Relaxed surfaces of BaPt (Fm-3m)

Miller indices refer to the conventional cell with roughly a = 6.3 Å. A slab's termination, or an adsorbate's site, needn't be the most stable one. Unless it was free, the lattice is the bulk crystal's, which may come from another functional.

A (100) slab (5 Ba and 5 Pt atoms), relaxed in r2SCAN:
10
Lattice="4.5196 0 0 0 4.5196 0 0 0 28.5833" pbc="T T F"
Ba 0 0 7.963
Pt 2.26 2.26 7.951
Pt 0 0 11.093
Ba 2.26 2.26 11.079
Ba 0 0 14.292
Pt 2.26 2.26 14.292
Pt 0 0 17.491
Ba 2.26 2.26 17.505
Ba 0 0 20.62
Pt 2.26 2.26 20.633
